Relaxed structures from a DFT study of RuP2 (Pnnm)

They can include metastable forms and reference structures, such as a clean host or a free molecule. Learned potentials proposed many of the starting structures, and made any amorphous part.

A crystal (RuP2), relaxed in rev-vdW-DF2:
{"group": "Pnnm", "cell": {"a": 5.135, "b": 5.915, "c": 2.897}, "sites": [["P", "4g", 0.1625, 0.8724, 0.5], ["Ru", "2d", 0, 0.5, 0.5]]}
